Relaxed structures: PtRh on amorphous Al2O3

The learned potential PET-MAD made the oxide and the electrode by melting and quenching. DFT then relaxed the atoms toward forces of 0.1 eV/Å.

A periodic stack of oxide and electrode (Al58O87Pt42Rh42), relaxed in r2SCAN:
229
Lattice="10.5 0 0 0 10.5 0 0 0 28.416" pbc="T T T"
O 0.791 6.804 0.001
O 4.246 10.261 0.158
Al 1.486 3.051 0.34
O 8.704 2.492 0.36
O 8.686 8.384 0.396
Al 8.192 10.155 0.521
O 9.011 5.952 0.578
O 6.221 6.738 0.58
O 3.178 2.541 0.654
Al 4.504 1.337 0.779
O 0.225 4.133 1.005
O 1.65 9.448 1.105
O 0.852 1.532 1.331
Al 4.868 5.813 1.295
Al 0.096 5.806 1.353
O 3.185 6.407 1.424
Al 7.4 7.685 1.436
O 6.764 9.274 1.617
O 8.234 0.596 2.061
Al 8.627 2.298 2.098
O 5.433 1.251 2.266
O 7.35 3.415 2.685
O 5.461 5.135 2.752
Al 1.745 9.63 2.816
Al 6.626 0.007 2.869
O 0.665 6.404 2.88
Al 2.44 6.619 3.012
Al 0.76 1.463 3.123
O 7.353 6.964 3.08
O 9.9 2.598 3.237
O 2.448 0.634 3.421
Al 5.982 2.49 3.393
Al 7.361 5.094 3.415
O 0.136 10.197 3.436
O 2.436 8.254 3.717
O 9.071 5.096 4.031
O 2.942 5.303 4.005
O 5.786 9.418 4.127
O 6.932 1.247 4.252
Al 6.315 7.726 4.341
O 4.77 3.113 4.431
Al 4.755 4.933 4.458
Al 10.3 6.246 4.499
Al 10.145 3.417 4.81
O 4.923 6.766 4.819
O 1.106 2.218 4.886
O 6.614 4.845 5.008
Al 10.316 9.643 5.085
Al 2.323 0.982 5.185
O 0.093 7.868 5.183
O 0.614 4.888 5.411
Al 2.187 8.409 5.554
Al 5.038 10.159 5.65
Al 2.334 5.136 5.692
O 3.963 1.094 5.833
O 8.763 2.839 5.799
O 7.249 7.811 5.815
O 1.447 10.01 5.779
Al 7.625 1.347 5.872
O 8.908 10.344 5.867
O 3.912 8.876 6.128
O 3.875 4.483 6.202
Al 4.603 2.794 6.32
Al 7.507 4.029 6.293
O 2.514 6.816 6.288
Al 4.284 7.15 6.433
O 6.415 2.645 6.627
O 6.505 10.484 6.586
Al 7.77 9.276 6.724
O 7.947 5.287 7.38
Al 7.145 6.814 7.394
O 5.414 6.688 7.637
O 8.054 8.189 8.021
Pt 3.849 2.875 8.855
Pt 6.541 2.408 9.011
Rh 0.731 4.271 9.086
Rh 0.408 7.033 9.065
Pt 1.407 1.768 9.27
Pt 9.289 2.341 9.306
Rh 4.327 5.877 9.32
Pt 8.902 5.362 9.394
Rh 4.716 0.491 9.593
Pt 10.074 10.283 9.608
Pt 7.418 10.479 9.9
Rh 8.501 7.998 9.983
Pt 4.72 8.38 10.075
Pt 2.434 9.822 10.304
Rh 2.46 7.167 10.515
Rh 5.267 4.061 10.765
Pt 2.674 4.541 10.813
Rh 6.603 6.284 10.769
Pt 7.778 3.729 11.137
Pt 3.137 1.919 11.345
Pt 0.123 5.748 11.26
Rh 0.389 3.072 11.434
Pt 0.198 8.426 11.439
Rh 6.046 1.667 11.485
Rh 6.723 8.825 11.721
Rh 0.678 0.496 11.832
Pt 8.691 1.245 11.865
Rh 4.433 10.113 12.133
Rh 8.53 6.995 12.386
Pt 4.669 7.325 12.542
Rh 4.348 4.701 12.999
Pt 2.167 6.144 13.044
Rh 2.286 8.809 13.049
Pt 9.361 4.452 13.121
Rh 6.761 5.289 13.335
Pt 8.799 9.536 13.288
Rh 2.087 3.503 13.41
Pt 4.707 2.122 13.641
Rh 6.478 0.153 13.716
Pt 2.397 0.886 13.716
Rh 7.405 2.662 13.694
Rh 10.326 2.017 13.764
Pt 0.084 7.58 14.065
Rh 6.831 7.935 14.239
Pt 4.325 9.256 14.649
Rh 0.424 10.139 14.711
Rh 0.679 5.103 14.92
Rh 4.748 6.348 14.986
Pt 8.626 6.128 15.188
Rh 8.544 0.894 15.398
Pt 2.331 7.305 15.43
Pt 3.935 3.804 15.531
Rh 9.247 3.524 15.589
Rh 6.152 1.743 15.837
Pt 1.387 2.51 15.804
Rh 6.618 4.35 15.772
Rh 3.697 1.034 16.025
Pt 9.003 8.744 16.007
Pt 6.364 9.68 16.29
Rh 6.626 6.998 16.599
Pt 1.971 9.607 16.691
Rh 4.23 8.128 16.997
Rh 10.406 0.561 17.141
Pt 1.568 5.382 17.34
Rh 4.276 5.496 17.517
Rh 7.913 2.695 17.557
Rh 9.437 5.363 17.583
Pt 0.281 7.613 17.68
Rh 5.352 3.071 17.798
Rh 0.059 3.16 17.955
Pt 2.819 3.237 18.018
Pt 6.918 5.09 18.418
Pt 8.042 10.043 18.353
Pt 8.239 7.469 18.555
Rh 5.433 9.81 18.708
Rh 2.826 7.083 18.87
Pt 5.562 7.313 19.096
Pt 2.812 9.565 19.119
Pt 4.063 1.34 19.222
Pt 1.459 1.358 19.261
Pt 0.02 9.611 19.306
Rh 9.382 1.477 19.454
Pt 6.738 1.515 19.573
Rh 8.812 3.905 19.747
Al 6.63 5.714 20.802
O 2.227 6.446 20.771
O 9.953 7.935 21.038
O 6.07 2.009 21.536
O 5.099 4.869 21.497
O 8.004 4.905 21.568
O 6.895 7.338 21.569
Al 3.667 5.964 21.666
Al 0.815 7.012 21.674
Al 8.487 8.157 21.975
O 7.641 9.644 22.355
Al 6.675 0.608 22.491
Al 5.417 3.367 22.472
O 0.273 5.422 22.492
O 4.223 7.411 22.59
Al 5.798 8.308 22.633
Al 9.058 5.279 22.909
O 5.212 10.023 22.911
O 1.378 7.88 23.144
O 2.853 5.368 23.175
O 4.319 2.302 23.55
O 9.07 7.134 23.454
O 7.043 1.742 23.807
Al 1.284 5.009 23.904
Al 2.882 7.124 23.915
O 5.873 4.241 24.03
O 9.048 4.019 24.072
O 6.427 7.503 24.111
Al 4.168 0.126 24.169
O 2.544 0.83 24.571
Al 5.739 5.895 24.643
Al 10.485 7.617 24.562
Al 2.949 2.573 24.695
Al 8.269 2.632 24.712
O 1.41 3.425 24.718
O 3.338 8.967 24.94
Al 5.62 2.497 25.028
O 1.246 6.397 25.047
O 0.201 9.402 25.096
O 4.149 6.51 25.18
O 9.607 1.602 25.377
Al 1.85 9.94 25.391
O 5.229 0.678 25.472
Al 7.441 7.852 25.58
O 7.871 9.679 25.571
O 7.084 2.694 26.046
Al 0.211 2.921 26.016
O 4.067 3.1 25.952
Al 9.43 10.402 25.959
O 6.755 6.164 26.096
O 9.207 7.455 26.13
Al 4.308 7.956 26.134
Al 6.386 10.281 26.434
O 5.87 8.597 26.515
O 9.867 4.202 26.74
O 1.874 10.083 27.115
O 1.06 2.06 27.3
O 3.256 7.707 27.524
Al 3.954 3.516 27.702
Al 6.403 5.572 27.663
O 9.705 10.427 27.742
O 7.122 0.554 27.809
Al 7.116 2.461 27.815
O 2.335 4.481 27.797
Al 9.634 7.25 27.821
O 7.355 4.262 28.088
O 4.735 5.092 28.074
Al 2.451 6.2 28.105
O 5.397 2.464 28.172
Al 0.792 0.495 28.289
Al 9.132 4.184 28.284
Al 2.898 9.283 28.314

A periodic stack of oxide and electrode (Al58O87Pt42Rh42), relaxed in r2SCAN:
229
Lattice="10.5 0 0 0 10.5 0 0 0 27.8148" pbc="T T T"
O 10.24 0.401 0.075
O 7.427 1.909 0.382
O 2.725 1.137 0.475
O 2.475 9.244 0.531
O 7.146 6.984 0.555
Al 2.444 7.391 0.695
Al 8.566 0.624 0.878
O 4.37 7.398 0.912
Al 0.642 9.425 0.952
O 5.401 3.104 1.186
Al 7.222 3.609 1.222
O 0.593 2.623 1.307
Al 1.697 4.121 1.377
O 2.468 5.83 1.563
O 0.829 7.749 1.689
Al 2.875 0.08 1.911
O 0.133 4.852 2.07
O 6.896 5.076 2.338
Al 7.452 6.728 2.327
O 8.958 0.151 2.475
Al 9.975 3.256 2.498
O 1.168 10.379 2.5
Al 4.402 2.892 2.647
O 8.242 3.13 2.57
Al 4.732 7.817 2.587
Al 0.243 6.47 2.749
O 2.893 3.792 2.784
O 3.904 9.308 2.942
O 3.9 1.238 3.005
O 6.442 8.02 3.052
Al 2.901 5.509 3.228
O 9.028 6.859 3.153
Al 10.306 0.466 3.519
O 4.331 6.411 3.625
O 10.332 2.247 3.919
O 5.38 3.485 4.014
Al 7.226 4.108 3.953
O 1.456 6.061 4.068
Al 4.41 0.017 4.164
O 6.158 10.483 4.615
O 9.135 4.665 4.675
Al 6.668 8.781 4.706
O 6.946 5.781 4.854
Al 8.685 6.399 4.953
O 7.646 2.666 5.141
O 10.072 10.265 5.149
Al 9.377 3.039 5.222
Al 5.271 6.265 5.197
O 8.125 8.186 5.415
O 5.255 8.029 5.523
Al 4.52 3.431 5.633
O 3.547 10.268 5.682
Al 6.766 1.281 5.795
O 10.202 7.026 5.805
O 2.915 2.719 5.859
Al 1.34 6.309 5.871
Al 9.737 8.712 6.034
O 4.531 5.062 6.161
O 2.479 7.556 6.173
O 5.209 1.927 6.297
Al 3.773 8.631 6.493
O 10.219 2.319 6.584
O 1.183 4.745 6.718
O 7.896 0.481 6.845
Al 9.679 0.619 6.812
Al 3.534 1.198 6.829
Al 1.434 2.987 6.882
O 10.133 9.568 7.527
O 1.912 1.414 7.62
Rh 6.898 9.409 8.235
Rh 4.572 7.952 8.706
Pt 4.579 0.039 8.755
Rh 0.751 5.013 8.836
Pt 4.836 5.328 8.885
Pt 6.878 7.051 9.288
Pt 5.091 2.689 9.413
Pt 8.788 5.429 9.427
Rh 0.43 9.677 9.508
Rh 2.256 1.214 9.616
Pt 8.13 2.937 9.582
Pt 2.599 6.589 9.552
Rh 2.804 3.9 10.025
Rh 0.098 7.359 9.985
Pt 6.813 0.649 10.153
Rh 0.352 2.884 10.155
Rh 2.914 9.136 10.304
Pt 9.406 0.884 10.472
Pt 8.401 8.883 10.518
Rh 6.606 4.663 10.778
Pt 5.62 8.843 11.056
Rh 4.249 0.829 11.247
Pt 10.477 5.132 11.378
Pt 4.532 6.279 11.416
Rh 7.425 6.838 11.942
Rh 1.805 7.448 11.933
Pt 4.659 3.316 11.999
Pt 1.129 10.124 12.005
Pt 1.983 2.199 12.117
Pt 7.334 2.371 12.117
Rh 2.326 4.867 12.371
Rh 9.72 7.787 12.573
Rh 9.966 2.372 12.686
Rh 8.403 4.567 12.86
Pt 3.667 9.313 12.925
Pt 8.932 10.373 12.856
Pt 6.178 0.175 12.982
Rh 5.976 5.308 13.463
Rh 3.869 1.519 13.739
Rh 6.022 8.119 13.739
Pt 3.637 6.776 13.858
Pt 0.158 5.529 13.961
Pt 1.152 7.982 14.392
Rh 6.215 2.862 14.452
Pt 3.764 4.077 14.472
Rh 8.061 6.575 14.505
Pt 1.188 3.029 14.662
Pt 2.023 10.445 14.682
Rh 9.098 8.85 14.926
Pt 8.835 3.01 14.958
Rh 10.08 0.728 15.112
Pt 7.423 0.398 15.215
Pt 4.758 9.953 15.278
Pt 2.036 5.724 15.821
Pt 5.534 6.636 15.83
Pt 4.111 1.9 16.273
Rh 7.596 4.793 16.334
Rh 10.069 6.793 16.265
Pt 3.183 8.023 16.303
Rh 10.369 4.237 16.723
Rh 0.778 9.291 16.714
Rh 1.414 1.372 16.822
Rh 5.089 4.261 16.867
Pt 6.858 2.24 17.024
Pt 7.646 7.761 17.011
Pt 2.465 3.676 17.357
Pt 8.773 10.098 17.375
Pt 6.194 10.187 17.53
Rh 9.421 2.046 17.643
Rh 3.393 10.339 17.76
Rh 3.634 6.002 18.183
Rh 8.92 5.743 18.416
Pt 1.03 5.942 18.446
Rh 6.348 5.937 18.374
Pt 4.927 8.171 18.396
Pt 10.014 8.116 18.675
Rh 4.892 1.698 18.752
Rh 2.233 8.344 18.833
Rh 0.355 0.149 18.877
Pt 7.71 3.547 19.087
Rh 2.213 1.874 19.234
Rh 10.422 3.666 19.315
Rh 5.035 4.052 19.44
Rh 2.523 4.282 19.863
Al 4.135 9.726 20.193
O 4.827 0.888 20.809
O 8.267 7.833 20.801
O 2.584 9.16 20.842
O 7.857 0.332 20.859
O 10.311 0.293 21.085
Al 9.072 1.648 21.221
O 10.211 3.057 21.338
Al 9.034 9.351 21.304
O 2.285 1.363 21.423
O 5.374 9.137 21.429
O 5.128 3.475 21.457
Al 6.282 0.173 21.596
Al 3.93 2.152 21.734
Al 1.251 9.873 21.734
Al 7.795 6.529 21.804
O 5.945 6.434 21.936
Al 1.277 2.697 22.019
O 0.058 8.531 22.108
O 2.623 3.853 22.218
O 7.732 4.694 22.226
Al 5.949 4.708 22.307
Al 5.088 7.848 22.539
O 8.667 1.988 23.01
O 8.528 9.595 23.066
O 6.367 0.842 23.186
Al 8.632 3.722 23.422
O 8.414 6.922 23.421
O 3.61 7.963 23.528
O 1.6 10.041 23.532
O 4.139 2.187 23.563
O 1.041 2.242 23.749
Al 3.59 3.852 23.724
Al 9.644 8.246 23.653
O 5.173 4.682 23.945
Al 8.08 0.538 24.011
O 5.977 8.267 24.012
O 10.004 4.379 24.328
Al 2.106 8.506 24.267
Al 0.87 0.721 24.626
Al 5.412 1.358 24.629
O 0.615 7.63 24.608
Al 7.36 7.499 24.729
Al 0.904 3.541 24.916
O 7.687 3.823 24.986
O 2.493 4.362 25.027
Al 4.546 8.803 25.023
O 9.713 0.292 25.082
O 4.422 0.062 25.28
O 8.67 8.401 25.438
O 6.989 0.545 25.479
Al 6.034 4.458 25.556
O 2.904 8.816 25.815
O 6.91 6.191 25.877
O 5.437 2.752 26.016
O 1.792 0.932 26.086
Al 9.148 4.086 26.081
Al 0.434 7.109 26.302
O 0.052 2.999 26.388
O 5.619 8.424 26.474
Al 9.379 9.712 26.51
O 9.693 5.864 26.563
Al 2.973 5.007 26.665
O 4.72 5.431 26.69
Al 6.411 9.998 26.798
Al 3.179 10.457 26.839
O 1.998 6.507 26.94
Al 8.1 6.111 27.215
O 0.059 8.56 27.211
Al 5.506 6.93 27.426
Al 1.172 1.903 27.577
Al 5.689 1.988 27.639
O 2.318 3.717 27.607
O 7.957 4.383 27.565
O 7.949 9.813 27.639
O 5.121 0.333 27.686

A periodic stack of oxide and electrode (Al58O87Pt42Rh42), relaxed in r2SCAN:
229
Lattice="10.5 0 0 0 10.5 0 0 0 28.2635" pbc="T T T"
O 9.195 8.458 0.088
O 0.918 10.412 0.167
O 6.851 0.169 0.402
O 6.641 7.525 0.423
O 9.025 1.79 0.464
Al 7.496 8.996 0.738
Al 7.425 6.016 0.787
Al 10.309 7.259 0.888
Al 0.023 1.05 1.042
Al 4.392 6.069 1.436
Al 3.088 1.505 1.488
O 6.037 5.219 1.641
Al 2.828 8.764 1.562
Al 7.915 0.981 1.84
O 8.938 6.431 1.76
O 1.336 7.671 1.834
O 1.361 1.808 1.972
O 3.886 2.856 2.106
O 7.005 2.372 2.326
O 4.156 7.727 2.296
O 3.175 10.38 2.312
O 7.662 9.645 2.425
O 3.125 5.348 2.46
O 9.646 0.696 2.58
Al 6.487 3.912 2.894
Al 1.883 6.421 3.128
Al 0.434 1.433 3.545
Al 3.492 3.789 3.487
O 0.368 5.611 3.519
Al 9.116 5.985 3.475
O 7.904 4.665 3.804
O 5.144 4.296 4.031
Al 3.189 0.322 4.07
Al 4.448 7.873 4.146
Al 7.714 9.001 4.054
O 10.414 2.876 4.23
O 8.942 7.644 4.204
O 2.555 7.468 4.398
O 6.309 7.971 4.372
O 1.433 0.23 4.529
O 3.676 1.944 4.555
O 2.362 4.467 4.745
O 4.228 9.582 4.763
Al 0.537 4.32 4.885
O 7.79 10.238 5.42
O 6.477 2.558 5.625
Al 8.068 4.278 5.627
Al 5.17 4.994 5.638
O 9.55 5.449 5.624
O 4.67 6.686 5.593
Al 9.478 7.258 5.869
Al 4.754 2.225 5.952
Al 6.366 7.254 6.072
Al 2.118 7.547 6.14
O 0.415 8.255 6.109
Al 7.694 1.431 6.203
O 6.789 5.428 6.18
Al 1.048 10 6.179
O 8.815 2.83 6.47
O 0.97 3.648 6.603
O 4.197 3.849 6.579
Al 2.518 4.461 6.602
Al 4.327 9.736 6.583
O 8.031 7.811 6.692
O 2.619 9.191 6.73
O 0.2 0.768 6.952
O 4.593 0.865 6.992
O 2.262 6.11 7.049
O 5.747 8.748 7.029
Al 7.433 9.43 7.211
Al 10.392 2.457 7.313
O 7.553 0.596 7.756
Pt 0.35 0.697 9.708
Rh 8.239 0.72 9.722
Pt 0.336 3.329 9.67
Pt 2.968 3.337 9.709
Pt 5.579 3.342 9.695
Pt 8.217 3.339 9.681
Pt 0.355 5.963 9.728
Pt 2.982 5.977 9.706
Pt 5.609 5.996 9.668
Pt 8.232 6 9.674
Rh 8.234 8.622 9.726
Pt 2.996 0.718 9.777
Rh 5.58 0.729 9.768
Pt 0.351 8.585 9.752
Pt 2.998 8.613 9.804
Rh 5.617 8.621 9.757
Pt 6.943 7.29 11.743
Pt 6.935 9.921 11.732
Pt 1.687 2.023 11.804
Rh 4.317 2.018 11.804
Pt 6.93 2.037 11.763
Rh 9.549 2.021 11.779
Rh 1.693 4.666 11.816
Pt 4.302 4.661 11.79
Pt 6.936 4.662 11.77
Pt 9.572 4.652 11.798
Rh 4.324 7.287 11.789
Pt 9.584 7.285 11.827
Rh 4.314 9.916 11.792
Pt 9.571 9.918 11.798
Pt 1.711 7.282 11.863
Rh 1.697 9.909 11.858
Rh 0.42 0.711 13.8
Rh 3.022 0.689 13.811
Rh 5.628 0.74 13.764
Rh 8.274 0.736 13.791
Pt 0.406 3.349 13.807
Pt 3.034 3.336 13.838
Rh 5.643 3.344 13.796
Rh 8.266 3.326 13.812
Rh 5.643 5.959 13.796
Rh 3.017 8.587 13.82
Pt 5.646 8.592 13.757
Rh 8.29 8.625 13.816
Rh 0.458 5.992 13.876
Rh 3.034 5.984 13.852
Pt 8.286 5.981 13.85
Rh 0.446 8.602 13.882
Rh 1.713 2.014 15.827
Rh 4.367 4.656 15.793
Pt 9.633 4.666 15.842
Pt 4.382 7.259 15.815
Rh 7.008 7.299 15.784
Rh 9.619 7.301 15.799
Pt 4.365 9.886 15.809
Pt 7.002 9.933 15.809
Pt 9.612 9.933 15.805
Pt 4.343 2.015 15.894
Pt 9.601 2.041 15.862
Pt 6.992 2.059 15.854
Pt 6.998 4.676 15.898
Rh 1.739 9.889 15.939
Pt 1.77 4.691 15.973
Rh 1.746 7.314 15.994
Rh 0.395 0.731 17.843
Rh 0.059 8.596 17.819
Rh 0.406 3.316 17.931
Pt 5.606 3.37 17.95
Rh 0.214 6.035 17.865
Pt 5.694 6.055 17.915
Pt 5.971 8.68 18.004
Pt 6.061 0.798 18.068
Rh 2.835 2.192 18.1
Rh 8.287 7.263 18.064
Rh 3.386 10.274 18.105
Rh 8.542 4.633 18.224
Rh 3.246 4.709 18.183
Rh 3.516 7.598 18.177
Rh 8.373 9.889 18.364
Pt 8.559 2 18.57
Rh 1.814 8.913 19.395
Rh 2.016 6.237 19.669
Pt 6.569 4.724 19.891
Rh 0.051 4.698 19.983
Al 8.982 9.774 20.859
O 0.23 8.901 21.042
Al 8.673 1.917 21.073
O 2.724 9.59 21.254
O 7.591 0.357 21.428
O 9.998 0.693 21.4
O 3.263 6.493 21.432
O 7.182 5.836 21.598
O 5.13 1.264 21.742
O 1.847 1.708 21.719
O 7.411 3.246 21.681
O 9.811 3.332 21.709
O 10.007 5.918 21.71
O 5.526 8.584 21.681
Al 1.122 10.413 21.8
Al 3.665 8.207 21.852
O 8.458 8.322 21.945
Al 8.581 4.757 22.032
O 4.146 3.515 22.108
Al 6.896 7.469 22.142
Al 10.13 7.622 22.073
Al 6.07 10.299 22.105
Al 3.512 1.808 22.175
Al 5.84 2.853 22.348
Al 0.828 2.93 22.536
Al 3.303 5.077 22.561
O 1.567 4.557 22.871
O 1.172 10.049 23.545
O 0.585 7.358 23.583
O 3.444 8.15 23.607
Al 0.271 5.599 23.728
O 3.442 1.251 23.85
O 8.905 5.22 23.774
O 4.216 5.513 23.947
O 6.559 7.21 23.894
O 5.886 10.196 23.867
O 6.124 2.469 24.061
O 0.773 2.354 24.196
Al 4.68 7.089 24.392
Al 1.765 8.498 24.578
Al 1.877 0.797 24.651
Al 5.003 1.136 24.707
Al 7.671 6.066 24.806
Al 6.26 9.342 25.426
O 0.615 5.109 25.452
Al 6.052 3.401 25.62
O 6.651 4.962 25.581
O 2.548 9.863 25.596
Al 0.824 3.221 25.808
O 4.488 2.647 25.863
O 2.546 7.108 25.913
O 5.115 7.99 25.895
O 8.85 6.66 26.025
O 7.864 9.207 25.956
O 0.404 8.748 26.122
O 5.467 0.243 26.202
O 1.745 1.674 26.28
Al 9.236 8.37 26.511
O 9.742 3.437 26.62
Al 9.683 5.276 26.821
Al 3.164 2.502 26.944
Al 1.967 5.734 26.898
O 2.202 3.979 26.979
Al 3.813 7.685 27.04
O 6.795 2.545 27.086
Al 1.632 9.66 27.079
Al 5.761 1.141 27.668
Al 8.385 3.055 27.705
O 0.428 6.128 27.874
O 8.295 4.826 28.044
O 3.679 6.235 28.062
O 3.006 8.877 28.069
O 3.969 1.475 28.174

A periodic stack of oxide and electrode (Al58O87Pt42Rh42), relaxed in r2SCAN:
229
Lattice="10.5 0 0 0 10.5 0 0 0 27.8391" pbc="T T T"
O 8.167 0.08 0.212
O 8.004 2.682 0.417
Al 4.825 4.832 0.492
Al 7.574 6.745 0.608
O 5.267 3.061 0.656
O 5.805 6.245 0.69
O 4.479 0.407 1.045
O 3.1 4.911 0.964
O 3.658 8.209 1.034
O 0.56 6.063 1.246
Al 1.999 7.297 1.194
Al 2.784 9.852 1.246
Al 0.62 1.778 1.398
O 6.927 8.253 1.578
Al 6.823 2.891 1.65
O 1.31 8.838 1.84
Al 8.412 0.375 1.897
O 1.45 3.189 1.889
Al 5.222 7.748 1.89
O 2.042 0.818 1.969
O 8.344 6.402 2.255
O 6.876 1.192 2.444
O 9.746 1.458 2.466
Al 2.031 4.777 2.491
Al 5.267 0.451 2.645
O 9.151 9.443 2.558
O 6.592 4.2 2.723
Al 10.004 6 2.697
O 2.481 6.507 2.773
Al 8.132 8.085 2.926
Al 2.609 2.163 3.114
O 5.14 9.266 3.075
O 5.099 6.702 3.4
Al 0.436 8.884 3.482
O 3.16 3.83 3.557
O 4.217 1.435 3.673
O 0.471 4.897 3.663
O 9.867 7.413 3.84
Al 6.329 5.443 3.907
Al 10.213 1.286 4.164
Al 3.25 7.085 4.265
O 1.379 1.809 4.371
O 1.994 8.489 4.406
O 7.392 8.14 4.555
Al 5.739 8.834 4.713
O 10.345 10.108 4.706
O 8.932 1.875 5.223
Al 3.725 4.272 5.172
O 7.689 5.601 5.158
O 5.973 0.037 5.282
O 5.372 4.766 5.271
Al 0.911 5.005 5.389
O 2.625 5.66 5.354
Al 8.861 7.005 5.419
O 4.25 8.179 5.449
Al 4.623 1.376 5.478
Al 7.343 1.108 5.829
O 6.164 2.393 5.905
Al 2.782 9.154 5.854
O 3.14 0.368 6.003
Al 1.897 1.811 6.106
O 3.458 2.773 6.078
O 10.394 6.154 6.187
O 0.745 3.439 6.258
Al 6.744 4.138 6.288
Al 9.784 10.047 6.44
O 9.487 8.323 6.52
O 0.409 0.975 6.846
Al 9.721 2.606 6.833
O 8.247 0.227 7.024
O 8.318 3.685 7.007
O 1.813 8.489 7.152
Al 0.353 7.449 7.386
Rh 3.195 2.743 8.616
Pt 5.446 4.033 8.576
Pt 3.282 5.425 8.721
Rh 1.105 0.399 8.841
Pt 0.898 4.165 8.851
Pt 5.663 6.631 8.89
Rh 3.313 8.304 8.857
Rh 7.942 3.956 9.034
Pt 9.395 6.014 9.172
Pt 7.884 10.37 9.194
Pt 5.913 1.607 9.438
Pt 9.616 2.032 9.369
Pt 10.005 8.824 9.425
Pt 3.57 0.387 9.802
Pt 1.278 6.801 9.801
Rh 7.688 7.732 9.901
Rh 5.573 9.168 9.934
Rh 1.48 2.309 10.625
Rh 1.792 9.23 10.692
Rh 4.029 6.913 10.814
Rh 6.244 4.834 11.004
Pt 4.14 2.8 11.113
Rh 10.007 4.044 11.098
Pt 7.753 2.578 11.25
Pt 2.206 4.752 11.286
Pt 10.137 0.27 11.353
Pt 8.44 6.064 11.71
Rh 7.8 9.561 11.676
Rh 5.85 0.712 11.87
Pt 10.243 8.059 12.07
Rh 6.163 7.325 12.187
Pt 4.07 9.247 12.171
Pt 2.161 0.67 12.466
Pt 2.24 7.236 12.686
Pt 4.267 5.203 12.887
Rh 0.076 2.312 13.002
Rh 0.367 5.487 13.041
Pt 5.935 3.073 13.104
Rh 2.627 3.214 13.425
Pt 8.09 1.081 13.507
Pt 8.66 4.125 13.471
Pt 8.264 7.708 13.792
Pt 6.234 9.539 13.904
Rh 10.379 10.192 13.887
Pt 4.293 1.048 14.05
Pt 6.503 5.517 14.301
Pt 4.416 7.46 14.305
Pt 2.395 9.38 14.447
Pt 0.314 7.49 14.808
Rh 2.364 5.546 14.882
Rh 1.712 1.454 15.062
Pt 0.284 3.891 15.169
Rh 4.622 3.668 15.318
Pt 7.402 2.972 15.399
Rh 8.461 9.571 15.563
Pt 9.598 1.476 15.828
Rh 8.808 5.894 15.751
Rh 6.713 7.625 15.942
Rh 6.365 0.726 15.957
Pt 4.571 9.304 16.153
Rh 0.587 9.74 16.36
Pt 4.523 6.029 16.532
Rh 2.312 7.678 16.549
Rh 3.889 1.478 16.616
Rh 2.39 3.615 16.698
Rh 6.78 4.804 17.038
Pt 0.538 5.787 17.314
Rh 9.481 8.024 17.392
Pt 9.258 3.585 17.505
Pt 1.062 1.54 17.672
Rh 6.931 2.289 17.892
Rh 2.679 9.91 17.942
Rh 8.025 10.431 17.914
Rh 4.64 3.545 18.001
Pt 5.419 0.013 18.389
Rh 8.477 5.952 18.389
Rh 4.215 7.932 18.432
Pt 6.856 8.158 18.388
Pt 2.978 5.598 18.632
Rh 10.348 10.07 18.741
Rh 1.085 3.764 18.855
Rh 1.418 7.821 18.906
Rh 5.667 5.877 19.009
Rh 3.31 1.616 19.076
O 9.28 5.867 20.272
O 10.436 0.358 20.743
O 2.801 0.527 20.89
Al 10.196 7.207 20.989
O 1.29 8.184 21.165
Al 1.383 10.007 21.171
O 7.811 1.703 21.294
Al 8.958 4.572 21.376
O 10.181 3.254 21.502
Al 9.474 1.526 21.568
O 7.253 4.333 21.624
O 4.931 2.835 21.78
Al 3.531 1.741 21.86
Al 6.661 2.715 22.032
O 0.767 5.886 22.018
O 9.099 8.101 21.962
O 6.265 7.181 22.071
O 2.563 3.199 22.232
Al 1.08 4.086 22.279
Al 2.113 7.096 22.479
O 3.384 5.79 22.599
O 3.575 8.236 22.656
Al 7.565 8.323 22.732
Al 4.097 4.15 22.765
Al 7.179 5.771 22.896
O 8.942 5.388 22.997
O 1.541 10.2 23.002
Al 4.771 6.908 23.079
O 9.498 1.003 23.336
O 7.063 9.842 23.296
O 4.02 0.808 23.369
O 5.613 5.067 23.377
Al 3.214 9.733 23.464
O 6.616 2.052 23.785
Al 10.392 5.953 23.925
Al 7.808 0.704 23.974
O 0.701 4.301 23.979
O 1.182 7.296 24.112
Al 0.427 0.407 24.183
O 7.502 7.197 24.154
Al 4.973 1.831 24.5
O 4.258 3.434 24.456
O 4.903 6.815 24.92
O 1.056 1.803 25.132
O 3.156 9.12 25.111
Al 5.103 4.975 25.189
Al 0.317 3.413 25.431
O 9.77 5.823 25.576
Al 6.529 7.279 25.63
Al 1.545 8.311 25.598
O 0.637 9.871 25.603
O 8.084 0.466 25.718
O 9.113 3.15 25.901
O 6.756 5.262 25.885
O 4.793 1.036 26.106
Al 8.411 4.795 26.244
O 5.805 9.055 26.282
Al 4.215 9.785 26.363
Al 1.463 0.849 26.632
O 4.155 4.676 26.66
O 1.011 4.388 26.779
Al 7.465 9.574 26.815
O 7.764 7.797 26.905
Al 8.738 1.633 27.069
O 1.357 7.306 27.076
O 2.704 2.269 27.289
Al 2.608 4.037 27.334
Al 0.084 5.944 27.275
O 2.662 10.166 27.3
O 0.058 1.38 27.615
Al 4.343 1.743 27.724
O 8.819 5.547 27.781
